Relaxed structures: F-43m BP(111)A on 4H SiC(0001)B

4 cells of BP(111)A on 4 of SiC(0001)B, with [1-10] along [11-20]; the film is strained by −4.0% and −4.0% in the plane and +1.0% along its normal. The learned potential PET-MAD placed the film on the substrate, for up to three pairs of terminations. DFT then relaxed up to 6 Å on each side of the interface, with the rest of the substrate held and the rest of the film rigid, and the same atoms of each slab alone.

The interface (36 B, 40 C, 36 P and 40 Si atoms), relaxed in r2SCAN+rVV10:
152
Lattice="6.1479 0 0 3.074 5.3243 0 0 0 61.44" pbc="T T F"
C 7.685 4.431 6.523
Si 4.61 0.685 7.635
Si 2.901 3.646 7.634
Si 6.318 3.648 7.638
C 4.608 2.66 7.992
Si 1.534 0.886 8.212
C 0.013 0.008 8.473
C 3.054 0.009 8.473
C 1.534 2.643 8.474
Si 4.61 2.663 10.16
Si 7.682 2.668 10.347
Si 6.152 5.321 10.348
Si 9.212 5.32 10.348
C 3.091 1.785 10.899
C 6.128 1.784 10.898
C 4.608 4.417 10.898
C 7.682 4.436 10.935
Si 3.074 1.775 12.81
Si 6.148 1.775 12.81
Si 4.611 4.437 12.81
Si 7.685 4.437 12.81
C 0 0 13.44
C 3.074 0 13.44
C 1.537 2.662 13.44
C 4.611 2.662 13.44
Si 0 0 15.326
Si 3.074 0 15.326
Si 1.537 2.662 15.326
Si 4.611 2.662 15.326
C 1.537 0.887 15.949
C 4.611 0.887 15.949
C 3.074 3.549 15.949
C 6.148 3.549 15.949
Si 1.537 0.887 17.841
Si 4.611 0.887 17.841
Si 3.074 3.549 17.841
Si 6.148 3.549 17.841
C 0 0 18.472
C 3.074 0 18.472
C 1.537 2.662 18.472
C 4.611 2.662 18.472
Si 0 0 20.357
Si 3.074 0 20.357
Si 1.537 2.662 20.357
Si 4.611 2.662 20.357
C 3.074 1.775 20.98
C 6.148 1.775 20.98
C 4.611 4.437 20.98
C 7.685 4.437 20.98
Si 3.074 1.775 22.872
Si 6.148 1.775 22.872
Si 4.611 4.437 22.872
Si 7.685 4.437 22.872
C 0 0 23.503
C 3.074 0 23.503
C 1.537 2.662 23.503
C 4.611 2.662 23.503
Si 0 0 25.389
Si 3.074 0 25.389
Si 1.537 2.662 25.389
Si 4.611 2.662 25.389
C 1.537 0.887 25.994
C 4.611 0.888 26.021
C 3.074 3.549 26.021
C 6.147 3.549 26.021
Si 1.537 0.887 27.864
Si 4.611 0.895 27.919
Si 3.081 3.545 27.919
Si 6.141 3.545 27.919
C 0.013 0.007 28.527
C 3.06 0.007 28.527
C 1.537 2.646 28.527
C 4.611 2.662 28.562
Si 0.14 0.081 30.404
Si 2.932 0.081 30.404
Si 1.536 2.498 30.404
Si 4.611 2.661 30.47
C 3.081 1.779 31.107
C 6.14 1.778 31.107
C 4.61 4.427 31.107
P 7.684 4.436 31.243
B 3.067 1.77 32.8
B 6.154 1.77 32.8
B 4.611 4.443 32.8
B 7.684 4.436 33.115
P 1.537 0.886 33.542
P 4.611 0.93 33.6
P 3.112 3.526 33.6
P 6.11 3.526 33.6
B 1.537 0.886 35.509
B 4.611 0.905 35.547
B 3.091 3.538 35.546
B 6.131 3.538 35.547
P 0.003 0 36.211
P 3.071 0 36.211
P 1.537 2.657 36.211
P 4.611 2.66 36.252
B 1.537 2.66 38.174
B 4.611 2.66 38.174
B 3.074 5.322 38.174
B 6.148 5.322 38.174
P 3.074 1.772 38.861
P 6.148 1.772 38.861
P 4.611 4.435 38.861
P 7.685 4.435 38.861
B 3.074 1.773 40.814
B 6.148 1.773 40.814
B 4.611 4.435 40.814
B 7.685 4.435 40.814
P 1.537 0.885 41.501
P 4.611 0.885 41.501
P 3.074 3.547 41.501
P 6.148 3.547 41.501
B 1.537 0.885 43.454
B 4.611 0.885 43.454
B 3.074 3.547 43.454
B 6.148 3.547 43.454
P 1.537 2.66 44.141
P 4.611 2.66 44.141
P 3.074 5.322 44.141
P 6.148 5.322 44.141
B 1.537 2.66 46.094
B 4.611 2.66 46.094
B 3.074 5.322 46.094
B 6.148 5.322 46.094
P 3.074 1.772 46.781
P 6.148 1.772 46.781
P 4.611 4.435 46.781
P 7.685 4.435 46.781
B 3.074 1.773 48.734
B 6.148 1.773 48.734
B 4.611 4.435 48.734
B 7.685 4.435 48.734
P 1.537 0.885 49.42
P 4.611 0.885 49.42
P 3.074 3.547 49.42
P 6.148 3.547 49.42
B 6.148 3.546 51.281
B 1.532 0.882 51.406
B 4.614 0.882 51.405
B 3.074 3.551 51.406
P 4.641 2.676 52.066
P 7.654 2.676 52.066
P 3.072 5.321 52.102
P 6.148 5.287 52.065
B 5.195 2.996 53.89
B 7.101 2.996 53.891
B 6.149 4.646 53.888
B 3.071 5.321 54.032
P 4.559 4.465 54.948
P 7.735 4.464 54.95
P 6.147 1.711 54.953

The strained slab of F-43m BP(111)A alone (36 B and 36 P atoms), relaxed in r2SCAN+rVV10:
72
Lattice="6.1479 0 0 3.074 5.3243 0 0 0 38.4" pbc="T T F"
P 3.078 3.539 7.442
B 3.079 1.947 8.834
B 4.457 4.335 8.833
B 7.847 4.336 8.834
B 6.153 1.764 9.21
P 1.58 0.854 9.376
P 4.577 0.855 9.376
P 6.152 3.584 9.376
P 3.078 3.539 9.853
B 1.546 0.874 11.451
B 4.608 0.874 11.451
B 6.151 3.547 11.451
B 3.077 3.54 11.697
P 6.151 0.017 12.193
P 4.637 2.639 12.193
P 7.665 2.639 12.193
P 6.151 5.315 12.15
B 1.537 2.653 14.143
B 4.611 2.653 14.143
B 3.074 5.315 14.143
B 6.148 5.315 14.143
P 3.074 1.766 14.829
P 6.148 1.766 14.829
P 4.611 4.428 14.829
P 7.685 4.428 14.829
B 3.074 1.766 16.782
B 6.148 1.766 16.782
B 4.611 4.428 16.782
B 7.685 4.428 16.782
P 1.537 0.878 17.469
P 4.611 0.878 17.469
P 3.074 3.541 17.469
P 6.148 3.541 17.469
B 1.537 0.878 19.422
B 4.611 0.878 19.422
B 3.074 3.541 19.422
B 6.148 3.541 19.422
P 1.537 2.653 20.109
P 4.611 2.653 20.109
P 3.074 5.315 20.109
P 6.148 5.315 20.109
B 1.537 2.653 22.062
B 4.611 2.653 22.062
B 3.074 5.315 22.062
B 6.148 5.315 22.062
P 3.074 1.766 22.749
P 6.148 1.766 22.749
P 4.611 4.428 22.749
P 7.685 4.428 22.749
B 3.074 1.766 24.702
B 6.148 1.766 24.702
B 4.611 4.428 24.702
B 7.685 4.428 24.702
P 1.537 0.878 25.389
P 4.611 0.878 25.389
P 3.074 3.541 25.389
P 6.148 3.541 25.389
B 6.148 3.54 27.25
B 1.533 0.876 27.374
B 4.615 0.876 27.373
B 3.074 3.544 27.375
P 4.641 2.669 28.034
P 7.655 2.669 28.034
P 6.149 5.28 28.033
P 3.073 5.315 28.07
B 5.196 2.99 29.859
B 7.101 2.989 29.86
B 6.149 4.639 29.856
B 3.072 5.314 30.001
P 6.147 1.704 30.922
P 4.559 4.458 30.917
P 7.736 4.457 30.918

The interface (36 B, 40 C, 36 P and 40 Si atoms), relaxed in r2SCAN+rVV10:
152
Lattice="6.1479 0 0 3.074 5.3243 0 0 0 60.48" pbc="T T F"
Si 1.573 0.908 6.556
Si 4.57 0.908 6.558
Si 3.072 3.503 6.555
C 3.072 0.026 6.84
C 1.562 2.645 6.846
C 4.585 2.647 6.841
C 9.22 5.322 6.805
Si 4.617 2.666 8.725
Si 7.678 2.666 8.727
Si 6.146 5.317 8.725
Si 6.146 0 8.818
C 3.073 1.774 9.377
C 6.147 1.779 9.358
C 4.613 4.434 9.358
C 7.68 4.435 9.358
Si 3.074 1.775 11.263
Si 6.148 1.775 11.263
Si 4.611 4.437 11.263
Si 7.685 4.437 11.263
C 0 0 11.894
C 3.074 0 11.894
C 1.537 2.662 11.894
C 4.611 2.662 11.894
Si 0 0 13.78
Si 3.074 0 13.78
Si 1.537 2.662 13.78
Si 4.611 2.662 13.78
C 1.537 0.887 14.403
C 4.611 0.887 14.403
C 3.074 3.549 14.403
C 6.148 3.549 14.403
Si 1.537 0.887 16.295
Si 4.611 0.887 16.295
Si 3.074 3.549 16.295
Si 6.148 3.549 16.295
C 0 0 16.925
C 3.074 0 16.925
C 1.537 2.662 16.925
C 4.611 2.662 16.925
Si 0 0 18.811
Si 3.074 0 18.811
Si 1.537 2.662 18.811
Si 4.611 2.662 18.811
C 3.074 1.775 19.434
C 6.148 1.775 19.434
C 4.611 4.437 19.434
C 7.685 4.437 19.434
Si 3.074 1.775 21.326
Si 6.148 1.775 21.326
Si 4.611 4.437 21.326
Si 7.685 4.437 21.326
C 0 0 21.957
C 3.074 0 21.957
C 1.537 2.662 21.957
C 4.611 2.662 21.957
Si 0 0 23.842
Si 3.074 0 23.842
Si 1.537 2.662 23.842
Si 4.611 2.662 23.842
C 1.537 0.887 24.466
C 4.611 0.887 24.466
C 3.074 3.549 24.466
C 6.148 3.549 24.466
Si 6.148 3.549 26.343
Si 1.534 0.885 26.363
Si 4.614 0.885 26.363
Si 3.074 3.552 26.363
C 4.62 2.667 26.983
C 7.676 2.667 26.983
C 3.074 5.324 27.008
C 6.148 5.313 26.983
Si 4.639 2.677 28.864
Si 7.656 2.677 28.864
Si 3.074 5.323 28.909
Si 6.148 5.289 28.864
C 3.074 1.773 29.372
C 6.148 1.773 29.543
C 4.611 4.435 29.544
C 7.685 4.436 29.544
Si 3.074 1.772 31.168
B 6.148 1.787 31.207
B 4.623 4.427 31.207
B 7.673 4.428 31.207
P 1.423 0.819 32.041
P 4.725 0.819 32.041
P 6.148 3.547 31.974
P 3.074 3.679 32.041
B 6.148 3.547 33.938
B 1.526 0.878 33.985
B 4.622 0.879 33.985
B 3.074 3.56 33.985
P 4.617 2.663 34.645
P 7.68 2.663 34.646
P 6.148 5.315 34.646
P 3.074 5.322 34.69
B 1.537 2.66 36.61
B 4.611 2.66 36.61
B 3.074 5.322 36.61
B 6.148 5.322 36.61
P 3.074 1.772 37.297
P 6.148 1.772 37.297
P 4.611 4.434 37.297
P 7.685 4.434 37.297
B 3.074 1.772 39.25
B 6.148 1.772 39.25
B 4.611 4.434 39.25
B 7.685 4.434 39.25
P 1.537 0.885 39.936
P 4.611 0.885 39.936
P 3.074 3.547 39.936
P 6.148 3.547 39.936
B 1.537 0.885 41.889
B 4.611 0.885 41.889
B 3.074 3.547 41.889
B 6.148 3.547 41.889
P 1.537 2.659 42.576
P 4.611 2.659 42.576
P 3.074 5.322 42.576
P 6.148 5.322 42.576
B 1.537 2.66 44.529
B 4.611 2.66 44.529
B 3.074 5.322 44.529
B 6.148 5.322 44.529
P 3.074 1.772 45.216
P 6.148 1.772 45.216
P 4.611 4.434 45.216
P 7.685 4.434 45.216
B 3.074 1.772 47.169
B 6.148 1.772 47.169
B 4.611 4.434 47.169
B 7.685 4.434 47.169
P 1.537 0.885 47.856
P 4.611 0.885 47.856
P 3.074 3.547 47.856
P 6.148 3.547 47.856
B 1.559 0.897 49.797
B 4.588 0.898 49.797
B 3.073 3.52 49.797
B 6.148 3.547 49.846
P 3.073 5.322 50.351
P 3.074 0.005 50.54
P 1.544 2.655 50.54
P 4.604 2.656 50.54
B 3.076 5.316 52.183
B 3.076 0.072 52.552
B 1.603 2.619 52.55
B 4.545 2.62 52.551
P 6.149 1.724 53.134
P 4.574 4.455 53.137
P 7.723 4.453 53.136
P 3.075 1.772 53.399
B 3.073 5.32 53.955

The strained slab of F-43m BP(111)A alone (36 B and 36 P atoms), relaxed in r2SCAN+rVV10:
72
Lattice="6.1479 0 0 3.074 5.3243 0 0 0 35.84" pbc="T T F"
B 0.043 0.018 6.824
B 3.025 0.017 6.822
B 1.534 2.602 6.822
P 3.19 1.835 7
P 6.021 1.838 6.987
P 4.607 4.286 6.988
P 7.682 4.429 7.155
B 3.094 1.779 9.027
B 6.129 1.777 9.022
B 4.61 4.407 9.022
B 7.683 4.428 9.15
P 1.537 0.879 9.687
P 4.611 0.896 9.74
P 3.088 3.534 9.741
P 6.131 3.532 9.74
B 1.536 0.879 11.687
B 4.611 0.879 11.687
B 3.074 3.541 11.687
B 6.147 3.541 11.687
P 1.536 2.654 12.374
P 4.61 2.654 12.374
P 3.073 5.316 12.374
P 6.147 5.316 12.374
B 1.536 2.654 14.327
B 4.611 2.654 14.327
B 3.074 5.316 14.327
B 6.147 5.316 14.327
P 3.073 1.766 15.013
P 6.147 1.766 15.013
P 4.61 4.428 15.013
P 7.684 4.428 15.013
B 3.074 1.766 16.966
B 6.148 1.766 16.966
B 4.611 4.428 16.966
B 7.684 4.428 16.966
P 1.536 0.879 17.653
P 4.61 0.879 17.653
P 3.073 3.541 17.653
P 6.147 3.541 17.653
B 1.536 0.879 19.606
B 4.611 0.879 19.606
B 3.074 3.541 19.606
B 6.147 3.541 19.606
P 1.536 2.654 20.293
P 4.61 2.654 20.293
P 3.073 5.316 20.293
P 6.147 5.316 20.293
B 1.536 2.654 22.246
B 4.611 2.654 22.246
B 3.074 5.316 22.246
B 6.147 5.316 22.246
P 3.073 1.766 22.933
P 6.147 1.766 22.933
P 4.61 4.428 22.933
P 7.684 4.428 22.933
B 3.096 1.779 24.874
B 6.124 1.779 24.874
B 4.61 4.402 24.874
B 7.684 4.428 24.923
P 1.536 0.879 25.428
P 4.61 0.886 25.617
P 3.08 3.536 25.617
P 6.141 3.537 25.617
B 1.538 0.873 27.26
B 4.612 0.953 27.629
B 3.139 3.5 27.627
B 6.082 3.502 27.628
P 0.037 0.01 28.213
P 3.036 0.013 28.214
P 1.537 2.605 28.211
P 4.611 2.653 28.477
B 1.535 0.877 29.032

The interface (36 B, 40 C, 36 P and 40 Si atoms), relaxed in r2SCAN+rVV10:
152
Lattice="6.1479 0 0 3.074 5.3243 0 0 0 60.48" pbc="T T F"
Si 4.613 2.718 6.576
Si 3.12 5.3 6.577
Si 6.101 5.298 6.579
C 1.537 0.869 6.829
C 4.61 0.888 6.8
C 3.093 3.561 6.83
C 6.135 3.558 6.827
Si 1.537 0.919 8.691
Si 3.049 3.534 8.691
Si 6.177 3.534 8.69
Si 4.612 0.889 8.803
C 4.612 2.668 9.338
C 3.079 5.322 9.338
C 6.144 5.322 9.338
C 1.538 2.662 9.358
Si 0 0 11.239
Si 3.074 0 11.239
Si 1.537 2.662 11.239
Si 4.611 2.662 11.239
C 3.074 1.775 11.862
C 6.148 1.775 11.862
C 4.611 4.437 11.862
C 7.685 4.437 11.862
Si 3.074 1.775 13.754
Si 6.148 1.775 13.754
Si 4.611 4.437 13.754
Si 7.685 4.437 13.754
C 0 0 14.384
C 3.074 0 14.384
C 1.537 2.662 14.384
C 4.611 2.662 14.384
Si 0 0 16.27
Si 3.074 0 16.27
Si 1.537 2.662 16.27
Si 4.611 2.662 16.27
C 1.537 0.887 16.893
C 4.611 0.887 16.893
C 3.074 3.549 16.893
C 6.148 3.549 16.893
Si 1.537 0.887 18.785
Si 4.611 0.887 18.785
Si 3.074 3.549 18.785
Si 6.148 3.549 18.785
C 0 0 19.416
C 3.074 0 19.416
C 1.537 2.662 19.416
C 4.611 2.662 19.416
Si 0 0 21.301
Si 3.074 0 21.301
Si 1.537 2.662 21.301
Si 4.611 2.662 21.301
C 3.074 1.775 21.925
C 6.148 1.775 21.925
C 4.611 4.437 21.925
C 7.685 4.437 21.925
Si 3.074 1.775 23.816
Si 6.148 1.775 23.816
Si 4.611 4.437 23.816
Si 7.685 4.437 23.816
C 0 0 24.447
C 3.074 0 24.447
C 1.537 2.662 24.447
C 4.611 2.662 24.447
Si 0.002 0 26.33
Si 3.071 0 26.33
Si 1.537 2.659 26.33
Si 4.611 2.661 26.339
C 4.611 0.877 26.95
C 6.155 3.553 26.95
C 1.537 0.886 26.969
C 3.066 3.553 26.95
Si 4.61 0.853 28.837
Si 3.045 3.564 28.837
Si 6.175 3.564 28.837
Si 1.536 0.886 28.878
C 4.61 2.66 29.351
C 1.536 2.659 29.517
C 3.074 5.323 29.517
C 6.146 5.323 29.518
Si 4.611 2.659 31.147
B 7.685 2.673 31.182
B 6.16 5.314 31.182
B 9.21 5.314 31.182
P 7.685 4.434 31.947
P 2.959 1.705 32.015
P 6.262 1.705 32.015
P 4.611 4.566 32.015
B 7.685 4.433 33.91
B 3.063 1.764 33.958
B 6.159 1.764 33.957
B 4.611 4.445 33.957
P 4.611 0.877 34.618
P 3.069 3.548 34.618
P 6.154 3.549 34.618
P 1.537 0.883 34.663
B 1.538 0.884 36.582
B 4.612 0.884 36.582
B 3.075 3.546 36.582
B 6.149 3.546 36.582
P 1.537 2.659 37.269
P 4.611 2.659 37.269
P 3.074 5.321 37.269
P 6.148 5.321 37.269
B 1.538 2.659 39.222
B 4.612 2.659 39.222
B 3.075 5.321 39.222
B 6.149 5.321 39.222
P 3.074 1.772 39.909
P 6.148 1.772 39.909
P 4.611 4.434 39.909
P 7.685 4.434 39.909
B 3.075 1.772 41.862
B 6.149 1.772 41.862
B 4.612 4.434 41.862
B 7.686 4.434 41.862
P 1.537 0.884 42.549
P 4.611 0.884 42.549
P 3.074 3.546 42.549
P 6.148 3.546 42.549
B 1.538 0.884 44.502
B 4.612 0.884 44.502
B 3.075 3.546 44.502
B 6.149 3.546 44.502
P 1.537 2.659 45.189
P 4.611 2.659 45.189
P 3.074 5.321 45.189
P 6.148 5.321 45.189
B 1.538 2.659 47.142
B 4.612 2.659 47.142
B 3.075 5.321 47.142
B 6.149 5.321 47.142
P 3.074 1.772 47.828
P 6.148 1.772 47.828
P 4.611 4.434 47.828
P 7.685 4.434 47.828
B 3.097 1.784 49.769
B 6.125 1.785 49.769
B 4.611 4.407 49.77
B 7.686 4.434 49.818
P 1.537 0.884 50.324
P 4.612 0.892 50.513
P 3.081 3.542 50.512
P 6.142 3.543 50.513
B 1.54 0.879 52.155
B 4.613 0.959 52.525
B 3.14 3.505 52.523
B 6.083 3.507 52.524
P 0.039 0.015 53.108
P 3.037 0.018 53.11
P 1.538 2.611 53.106
P 4.612 2.658 53.372
B 1.536 0.883 53.928
